Relaxed surfaces of Sc2Rh3Al9 (C2/c)

Miller indices refer to the conventional cell with roughly a = 13.0 Å, b = 7.5 Å, c = 10.3 Å, beta = 114.7°. A slab's termination, or an adsorbate's site, needn't be the most stable one. Unless it was free, the lattice is the bulk crystal's, which may come from another functional.

A (001) slab (36 Al, 12 Rh and 8 Sc atoms), relaxed in r2SCAN with the first 28 atoms held:
56
Lattice="7.4125 0 0 -3.7063 6.4451 0 0 0 31.8305" pbc="T T F"
Al 0.6 1.075 12.08
Al 4.334 3.228 12.1
Al 0.633 5.361 12.249
Rh 5.625 1.11 12.789
Rh 1.853 3.223 12.787
Rh -1.918 5.335 12.785
Al 3.073 1.084 13.325
Al -0.628 3.217 13.473
Al 3.106 5.37 13.494
Al 5.095 0.318 15.082
Sc 0.617 1.116 15.099
Sc 4.323 3.198 15.104
Al 1.389 3.995 15.121
Al -0.999 5.379 15.102
Al 3.078 1.097 16.73
Al 3.106 5.388 16.709
Al -0.633 3.23 16.878
Rh 5.559 1.091 17.416
Rh 1.918 3.203 17.415
Rh -1.918 5.424 17.418
Al 0.633 5.398 17.954
Al 0.628 1.085 18.103
Al 4.306 3.239 18.124
Sc 3.089 1.066 19.734
Al 0.999 3.248 19.731
Al -1.389 4.632 19.712
Sc 3.089 5.429 19.729
Al 6.024 1.864 19.751
Al -0.617 3.215 7.543
Al 3.093 5.365 7.545
Al 3.084 1.078 7.905
Rh 5.617 1.072 8.252
Rh 1.825 3.268 8.259
Rh -1.884 5.321 8.26
Al 0.595 1.066 8.746
Al 4.342 3.233 8.729
Al 0.626 5.358 8.681
Al 4.705 1.052 10.486
Al 2.31 2.436 10.469
Sc -0.587 3.249 10.487
Sc 3.067 5.343 10.488
Al -1.395 6.115 10.489
Al 4.292 3.26 21.311
Al 0.632 5.421 21.335
Al 0.636 1.083 21.529
Rh 5.473 1.075 22.023
Rh 1.921 3.309 22.031
Rh -1.85 5.391 22.035
Al -0.616 3.238 22.475
Al 3.065 1.112 22.737
Al 3.091 5.429 22.734
Sc 4.396 3.299 24.29
Sc 0.54 5.353 24.296
Al 6.425 1.14 24.413
Al 1.38 2.504 24.412
Al -2.311 6.195 24.496

A (20-1) slab (36 Al, 12 Rh and 8 Sc atoms), relaxed in r2SCAN with the first 22 atoms held:
56
Lattice="7.4125 0 0 3.7063 9.5129 0 0 0 27.0866" pbc="T T F"
Al 6.779 3.311 11.223
Sc 4.323 5.046 11.599
Al 6.024 0.232 11.938
Al 6.785 6.628 11.992
Rh 9.266 7.295 12.155
Al 4.334 7.962 12.318
Al 8.801 4.846 12.372
Sc 3.089 0.032 12.71
Al 8.046 1.767 13.087
Rh 5.494 2.282 13.235
Al 3.106 2.981 13.363
Al 6.414 4.548 13.723
Al 3.106 6.115 14.083
Rh 5.494 6.813 14.211
Al 8.046 7.328 14.36
Sc 10.502 9.063 14.736
Al 4.334 1.133 15.128
Al 8.801 4.249 15.075
Rh 1.853 1.8 15.292
Al 6.785 2.467 15.455
Al 6.024 8.863 15.508
Sc 4.323 4.05 15.847
Al 2.783 6.082 7.56
Al 6.795 7.684 7.82
Rh 9.177 8.176 8.04
Al 4.322 8.769 8.016
Sc 3.083 0.947 8.568
Al 8.005 2.632 8.829
Al 5.215 5.671 8.808
Al 6.021 0.832 9.074
Rh 5.569 3.279 9.098
Al 3.104 3.932 9.105
Sc 8.048 5.52 9.598
Al 3.096 7.341 10
Rh 5.619 7.749 10.14
Al 8.014 8.467 10.246
Al 0.973 0.522 10.556
Al 4.319 2.093 10.93
Rh 1.926 2.801 11.061
Al 6.808 5.789 16.235
Rh 9.361 6.294 16.349
Al 4.328 6.984 16.511
Al 8.417 8.544 16.857
Al 0.624 0.656 17.205
Rh 5.612 1.327 17.289
Al 3.098 1.853 17.523
Sc 8.033 3.568 17.891
Al 3.128 5.17 18.336
Al 6.036 8.246 18.304
Rh 5.582 5.805 18.353
Al 5.237 3.414 18.593
Al 8.056 6.474 18.636
Sc 10.546 8.136 18.892
Al 4.356 0.178 19.347
Rh 1.8 0.86 19.358
Al 6.785 1.422 19.621

A (023) slab (90 Al, 30 Rh and 20 Sc atoms), relaxed in r2SCAN with the first 47 atoms held:
140
Lattice="12.8902 0 0 2.182 14.4694 0 0 0 26.8514" pbc="T T F"
Sc 5.329 1.842 11.254
Sc 9.692 1.839 11.25
Al 13.209 8.946 11.335
Al 5.388 11.515 11.312
Al 13.987 11.55 11.31
Al 10.44 8.971 11.365
Al 9.675 11.649 11.421
Rh 3.223 4.272 12.24
Rh 11.78 4.321 12.197
Al 5.379 7.945 12.193
Al 1.066 0.599 12.286
Rh 7.555 4.223 12.283
Al 11.843 11.365 13.058
Al 11.077 14.043 13.115
Al 8.309 14.068 13.145
Sc 1.116 6.702 13.226
Sc 9.643 6.705 13.229
Al 3.239 11.498 13.167
Al 7.53 11.464 13.169
Al 3.228 1.926 13.3
Al 7.52 1.934 13.266
Al 11.806 2.017 13.417
Al 1.084 3.679 13.434
Rh 5.424 10.134 13.385
Rh 13.981 10.083 13.426
Rh 9.648 10.031 13.466
Al 5.37 3.762 13.585
Al 9.662 3.77 13.551
Sc 5.429 13.461 13.622
Sc 13.957 13.464 13.626
Al 3.995 6.123 13.736
Al 6.763 6.098 13.706
Al 7.542 8.702 13.682
Al 11.833 8.667 13.684
Al 3.23 8.801 13.793
Rh 9.668 1.424 14.612
Rh 5.335 1.473 14.568
Al 11.824 5.097 14.565
Rh 1.11 1.375 14.655
Al 9.693 12.22 14.658
Al 5.398 8.516 15.43
Al 13.975 8.615 15.541
Al 9.684 8.65 15.539
Al 1.864 11.22 15.517
Al 4.632 11.195 15.487
Sc 3.198 3.857 15.601
Sc 7.561 3.854 15.597
Al 5.081 13.719 7.717
Rh 7.58 9.989 7.798
Al 8.876 5.246 8.306
Al 5.376 2.691 8.361
Al 9.641 2.717 8.428
Al 1.003 2.763 8.405
Al 6.131 5.253 8.386
Al 7.556 7.647 8.57
Sc 14.001 12.643 8.598
Rh 3.22 1.457 8.723
Al 3.237 7.642 8.704
Sc 9.489 12.346 8.661
Rh 7.454 1.207 8.834
Rh 11.699 1.351 8.798
Al 9.684 9.458 8.77
Al 7.488 14.46 8.802
Sc 11.753 4.728 8.918
Al 5.403 9.481 8.888
Al 14.16 9.676 8.876
Al 6.625 11.871 8.902
Al 11.761 14.459 8.867
Sc 3.305 4.59 8.997
Al 11.909 8.017 8.999
Al 3.798 11.712 8.96
Al 0.988 0.244 9.271
Al 11.822 10.804 9.678
Rh 9.723 7.114 9.829
Rh 1.163 7.172 9.83
Rh 5.356 7.189 9.796
Al 7.483 3.403 9.933
Al 5.417 14.226 10.693
Al 2.417 2.436 10.78
Al 12.545 2.486 10.772
Al 1.071 4.829 10.827
Sc 7.591 9.599 10.835
Al 9.677 14.339 10.818
Al 9.653 4.774 10.918
Al 13.923 14.351 10.867
Sc 3.257 9.561 10.975
Rh 7.536 12.927 11.023
Rh 11.862 12.952 10.968
Al 5.397 4.915 11.093
Al 7.567 6.566 11.08
Rh 3.185 12.89 11.114
Al 3.212 6.614 11.206
Al 11.841 6.585 11.239
Al 3.244 13.583 15.587
Rh 11.896 7.278 15.738
Al 11.867 13.534 15.668
Al 7.493 0.78 15.752
Rh 7.517 7.222 15.809
Al 7.513 13.595 15.766
Al 3.239 0.916 15.926
Rh 3.209 7.206 15.869
Sc 11.828 10.573 15.95
Al 11.815 0.891 16.008
Al 1.131 5.834 16.041
Al 5.38 5.82 16.032
Sc 7.526 10.566 16.045
Al 13.224 3.227 16.071
Al 10.471 3.271 16.064
Al 9.655 5.952 16.184
Al 5.394 2.296 16.913
Rh 5.371 13.046 17.009
Rh 13.944 13.046 16.993
Al 3.255 9.367 17.131
Rh 9.73 12.98 17.053
Al 11.879 5.516 17.695
Sc 9.572 1.103 17.837
Sc 1.127 0.994 17.908
Al 8.383 8.281 17.929
Al 11.082 8.291 17.859
Al 3.203 12.229 17.855
Rh 5.369 4.491 18.02
Al 3.23 5.73 17.98
Al 7.518 5.691 18.021
Al 13.934 10.646 18.027
Rh 9.624 4.216 18.12
Rh 1.156 4.323 18.071
Al 5.399 10.708 18.074
Al 9.697 10.703 18.102
Sc 5.542 7.806 18.201
Al 11.875 12.452 18.212
Sc 13.857 7.723 18.259
Al 7.526 12.523 18.283
Al 3.235 2.985 18.429
Al 11.855 2.954 18.434
Al 6.753 0.436 18.461
Al 4 0.451 18.535
Al 7.474 3 18.492
Rh 7.482 10.175 19.085
Rh 11.888 10.154 19.12
Al 9.825 6.392 19.182

A (100) slab (36 Al, 12 Rh and 8 Sc atoms), relaxed in r2SCAN:
56
Lattice="7.4125 0 0 0 10.1935 0 0 0 26.6088" pbc="T T F"
Al 4.742 2.497 7.541
Al 0.619 0.935 8.198
Al 6.848 6.071 8.202
Rh 5.663 0.502 8.531
Al 2.243 3.128 8.622
Rh 1.765 5.486 8.596
Al 3.161 10.127 8.637
Al 4.326 4.835 8.747
Al 5.263 8.327 8.742
Sc 6.848 3.411 9.493
Sc 0.66 8.526 9.46
Al 3.081 7.057 9.986
Al 4.343 1.963 10.141
Rh 5.51 6.424 10.34
Rh 1.898 1.345 10.401
Al 6.796 0.686 10.691
Al 0.632 5.818 10.683
Sc 3.066 4.305 11.332
Sc 4.299 9.401 11.339
Al 6.008 4.642 12.038
Al 0.642 2.706 12.105
Al 6.757 7.812 12.09
Al 1.397 9.738 12.066
Rh 5.51 2.227 12.314
Rh 1.917 7.336 12.28
Al 3.122 1.597 12.643
Al 4.288 6.692 12.61
Al 6.405 0.137 13.313
Al 1.008 5.254 13.296
Al 4.291 3.793 13.966
Al 3.124 8.893 13.999
Rh 1.903 3.163 14.295
Rh 5.496 8.249 14.329
Al 6.77 2.685 14.504
Al 6.016 5.847 14.542
Al 0.656 7.772 14.519
Al 1.405 0.749 14.571
Sc 4.347 1.086 15.277
Sc 3.113 6.183 15.27
Al 0.617 4.705 15.918
Al 6.78 9.766 15.925
Rh 5.515 4.046 16.208
Rh 1.902 9.161 16.269
Al 3.069 3.428 16.468
Al 4.331 8.527 16.623
Sc 0.564 1.98 17.116
Sc 6.752 7.058 17.148
Al 3.086 0.556 17.862
Al 2.149 7.257 17.866
Al 5.169 2.263 17.987
Al 4.252 5.457 17.971
Rh 5.648 10.099 18.013
Rh 1.75 4.888 18.077
Al 6.793 4.456 18.411
Al 0.565 9.513 18.407
Al 2.671 2.893 19.067

A (312) slab (90 Al, 30 Rh and 20 Sc atoms), relaxed in r2SCAN with the first 45 atoms held:
140
Lattice="12.8517 0 0 -2.1636 14.4725 0 0 0 26.8066" pbc="T T F"
Sc 6.439 3.357 11.239
Al 7.152 10.469 11.346
Al 9.912 10.457 11.331
Al 2.119 13.073 11.297
Al 10.708 13.074 11.269
Al 6.39 13.177 11.404
Al 2.165 2.15 12.222
Rh -0.079 5.805 12.214
Rh 4.354 5.81 12.215
Rh 8.563 5.808 12.214
Al 2.11 9.466 12.207
Al 8.573 12.911 13.024
Al 9.975 1.146 13.083
Al 7.215 1.159 13.098
Al -0.007 13.015 13.132
Sc 6.437 8.212 13.222
Sc 10.688 8.259 13.189
Al 4.255 13.014 13.159
Al -0.011 3.443 13.262
Al 4.3 3.464 13.272
Al 8.58 3.571 13.376
Al 2.133 5.187 13.431
Rh 6.379 11.568 13.446
Rh 10.701 11.616 13.403
Rh 2.172 11.664 13.361
Al 6.414 5.295 13.535
Al 10.725 5.315 13.544
Sc 0.026 0.5 13.618
Sc 4.276 0.547 13.585
Al 4.295 10.217 13.647
Al 0.739 7.612 13.724
Al 3.499 7.6 13.709
Al 8.557 10.216 13.675
Al -0.023 10.32 13.782
Rh 6.36 2.948 14.592
Rh 2.15 2.951 14.592
Rh 10.793 2.953 14.593
Al 8.549 6.609 14.585
Al 6.44 13.766 14.6
Al 2.16 10.054 15.403
Al 6.432 10.158 15.51
Al 10.694 10.157 15.538
Al -1.362 12.774 15.476
Al 1.398 12.762 15.461
Sc 4.275 5.402 15.567
Al 3.935 0.765 7.702
Rh 4.305 11.556 7.76
Al 2.083 4.263 8.325
Al 7.167 6.836 8.313
Al 9.955 6.852 8.306
Al 6.376 4.282 8.373
Al 10.697 4.282 8.394
Al 4.262 9.273 8.631
Sc 6.211 13.876 8.64
Sc 10.675 14.208 8.579
Rh 4.271 2.98 8.684
Al 0.084 9.226 8.696
Al 6.369 1.536 8.762
Rh 8.497 2.779 8.813
Rh -0.123 2.893 8.776
Al 6.398 11.02 8.762
Al 10.615 1.555 8.859
Sc -0.004 6.2 8.911
Sc 4.244 6.201 8.928
Al 8.611 9.519 8.91
Al 2.15 11.025 8.918
Al 10.889 11.254 8.869
Al 0.493 13.218 8.934
Al 3.344 13.417 8.885
Al 2.049 1.794 9.283
Rh 10.817 8.742 9.734
Al 8.531 12.317 9.678
Rh 2.166 8.695 9.79
Rh 6.364 8.674 9.786
Al 8.539 4.978 9.86
Al 4.32 1.31 10.661
Al 0.749 4.043 10.725
Al 3.51 4.019 10.732
Al 8.561 1.388 10.774
Rh 10.735 0.011 10.933
Al -0.093 1.447 10.864
Al 6.413 6.313 10.894
Al 10.705 6.347 10.886
Sc 4.314 11.188 10.86
Al 2.14 6.442 10.965
Sc 0.006 11.085 10.979
Rh 4.259 14.468 10.998
Al 8.561 8.021 11.08
Rh -0.075 14.435 11.088
Al -0.019 8.145 11.184
Al 4.31 8.188 11.178
Sc 10.657 3.435 11.254
Sc 0.042 5.341 15.544
Al 6.405 0.572 15.629
Al 10.734 0.613 15.617
Al 2.152 0.718 15.749
Rh 8.621 8.802 15.712
Al 8.569 2.326 15.838
Rh -0.03 8.709 15.832
Rh 4.29 8.759 15.794
Al 0.012 2.418 15.918
Al 4.294 2.441 15.91
Sc 8.576 12.138 15.889
Al 10.77 7.341 16.01
Al 2.149 7.374 16.039
Sc 4.214 12.045 15.971
Al 9.946 4.736 16.068
Al 7.198 4.758 16.072
Al 6.414 7.464 16.175
Al 2.169 3.784 16.94
Al 0.051 10.934 16.863
Rh 4.35 0.084 17.03
Rh 8.557 0.075 17.011
Rh 12.753 0.03 17.059
Al 8.686 7.122 17.705
Sc 6.46 2.573 17.867
Sc 10.704 2.581 17.874
Al 0.061 7.184 17.949
Al 5.107 9.839 17.904
Al 8.058 9.983 17.88
Al 6.396 12.21 17.902
Rh 10.808 5.84 18.045
Rh 2.19 5.974 17.993
Al 4.285 7.252 18.028
Al -0.064 13.757 18.029
Rh 6.419 5.816 18.126
Al 10.604 12.092 18.078
Al 2.119 12.256 18.134
Al 8.467 14.04 18.119
Sc 2.13 9.387 18.213
Al 4.305 13.975 18.172
Sc 10.919 9.238 18.27
Al 0.009 4.471 18.399
Al 4.327 4.493 18.436
Al 0.748 1.915 18.504
Al 3.55 1.93 18.502
Al 8.602 4.555 18.453
Al 6.65 8.041 19.127
Rh -0.053 11.479 19.132
Rh 4.241 11.708 19.074

A (11-2) slab (54 Al, 18 Rh and 12 Sc atoms), relaxed in r2SCAN with the first 28 atoms held:
84
Lattice="7.4348 0 0 -3.6512 14.1701 0 0 0 27.1922" pbc="T T F"
Rh 1.87 2.432 11.649
Al 0.668 10.693 11.953
Sc -0.529 13.476 12.012
Al 4.332 2.087 12.062
Rh -1.875 10.356 12.375
Al 3.107 4.527 12.523
Al 2.352 14.071 12.496
Sc 4.399 7.201 12.711
Al 3.156 9.875 12.864
Rh 5.593 4.111 13.096
Al 1.466 7.751 13.182
Al -3.034 12.4 13.203
Al 0.969 0.92 13.427
Al 0.638 3.614 13.576
Rh 1.914 11.949 13.748
Al -0.594 6.115 13.921
Al -0.924 8.809 14.069
Al 6.013 1.977 14.314
Al -0.573 11.499 14.294
Rh 1.886 5.617 14.401
Al 0.672 14.024 14.632
Sc 3.08 2.527 14.786
Al 4.372 5.202 14.974
Al 1.476 9.828 15.001
Rh -1.732 13.543 15.121
Al 3.147 7.641 15.435
Sc 4.357 10.422 15.485
Al 3.16 13.205 15.543
Rh 2.173 11.624 7.723
Sc 3.17 8.731 8.011
Al -2.881 11.343 7.964
Al 4.269 5.466 8.117
Al -1.403 9.198 8.279
Rh 1.821 5.485 8.351
Al 3.208 13.745 8.356
Al -0.588 5.012 8.613
Sc 0.675 2.385 8.745
Al 5.23 2.934 8.99
Al 0.628 7.511 8.96
Rh -1.875 13.46 8.969
Al 0.914 10.193 9.196
Al 0.623 12.962 9.2
Rh 5.594 7.087 9.557
Al 3.144 1.22 9.678
Al 2.835 3.893 9.845
Rh 5.609 0.759 10.15
Al 3.093 6.65 10.169
Al -1.378 11.337 10.15
Al 4.41 9.155 10.488
Sc 3.067 11.775 10.55
Al 0.644 0.309 10.825
Al 5.2 4.993 10.825
Rh 1.961 8.692 10.933
Al -0.606 2.746 11.321
Sc 0.625 5.517 11.256
Al -0.565 8.323 11.349
Rh -1.833 7.307 15.857
Al 0.623 1.408 16.154
Sc -0.577 4.22 16.244
Al 0.653 6.995 16.175
Rh 5.527 1.045 16.554
Al 2.26 4.722 16.67
Al -0.609 9.413 16.673
Sc 0.768 12.075 16.843
Al 3.1 0.544 17.047
Al 4.394 3.123 17.258
Rh 1.886 8.993 17.36
Al -2.248 12.597 17.356
Al 4.648 5.859 17.655
Al 4.367 8.558 17.854
Rh 1.905 2.612 17.974
Al 3.204 10.984 18.149
Al 2.672 13.681 18.415
Al 6.843 2.184 18.539
Al 2.25 6.803 18.496
Rh -1.695 10.53 18.515
Sc -0.62 7.301 18.764
Al 0.626 4.69 18.892
Rh 5.653 4.223 19.126
Al 0.581 10.103 19.1
Al 1.38 0.485 19.242
Al 3.211 4.325 19.355
Al -0.498 12.723 19.405
Sc 4.186 1.405 19.523

A (111) slab (54 Al, 18 Rh and 12 Sc atoms), relaxed in r2SCAN with the first 31 atoms held:
84
Lattice="7.4348 0 0 -0.0004 12.6037 0 0 0 28.9865" pbc="T T F"
Al 2.273 12.135 12.095
Al 3.078 7.952 12.171
Al 0.592 1.779 12.28
Rh 5.565 2.18 12.639
Sc 4.355 5.318 12.649
Rh 5.565 8.482 12.639
Sc 6.775 11.645 12.629
Al 3.103 2.581 12.998
Al 0.617 9.012 13.107
Al 1.422 4.828 13.183
Al 4.333 0.214 13.755
Al 6.81 6.646 13.834
Al 6.466 3.907 14.21
Rh 1.919 7.056 14.185
Sc 3.122 10.166 14.224
Rh 1.854 0.677 14.269
Al 6.802 1.236 14.703
Al 4.323 7.529 14.683
Al 6.003 9.662 14.801
Al 1.431 2.942 15.197
Al 3.111 5.075 15.316
Al 0.632 11.368 15.295
Rh 5.581 11.926 15.73
Sc 4.312 2.438 15.775
Rh 5.516 5.548 15.813
Al 0.968 8.697 15.789
Al 0.624 5.958 16.164
Al 3.101 12.389 16.243
Al 6.013 7.775 16.816
Al 6.818 3.592 16.891
Al 4.332 10.023 17.001
Al 6.829 12.417 7.554
Al 4.275 6.616 7.893
Rh 1.76 0.176 7.987
Sc 3.333 3.669 8.072
Rh 1.824 6.519 8.109
Sc 0.665 9.772 8.086
Al 4.286 0.831 8.286
Al 6.869 7.09 8.39
Al 5.17 9.169 8.429
Al 0.552 4.657 9.003
Al 3.092 11.183 9.248
Al 2.758 8.323 9.437
Rh 5.605 11.389 9.438
Sc 6.758 1.975 9.543
Rh 5.55 5.041 9.498
Al 2.256 1.46 10.004
Al 0.56 11.949 10.014
Al 3.043 5.65 10.105
Al 5.173 7.254 10.529
Al 4.35 3.138 10.617
Al 6.784 9.443 10.625
Al 4.648 0.455 11.036
Rh 1.842 3.684 10.983
Sc 0.601 6.84 11.101
Rh 1.767 9.911 11.076
Al 6.8 4.176 11.513
Al 4.318 10.334 11.494
Sc 3.092 7.256 17.344
Sc 0.676 0.905 17.418
Rh 1.845 4.124 17.383
Rh 1.88 10.421 17.367
Al 6.828 10.752 17.622
Al 4.325 4.634 17.837
Al 5.232 0.511 17.867
Al 0.678 8.433 18.421
Al 3.106 2.242 18.451
Rh 5.659 2.717 18.94
Sc 6.823 5.799 18.85
Al 2.889 12.08 18.927
Rh 5.619 8.912 19.02
Al 3.168 9.405 19.448
Al 0.614 3.13 19.476
Al 2.229 5.337 19.596
Al 5.275 11.211 19.892
Al 4.375 6.973 20
Al 6.835 0.752 20.145
Sc 0.717 10.794 20.233
Rh 1.804 1.103 20.333
Rh 1.838 7.599 20.348
Al 4.862 4.409 20.547
Al 4.29 1.118 20.591
Al 6.95 7.971 20.845
Al 2.642 3.161 21.287
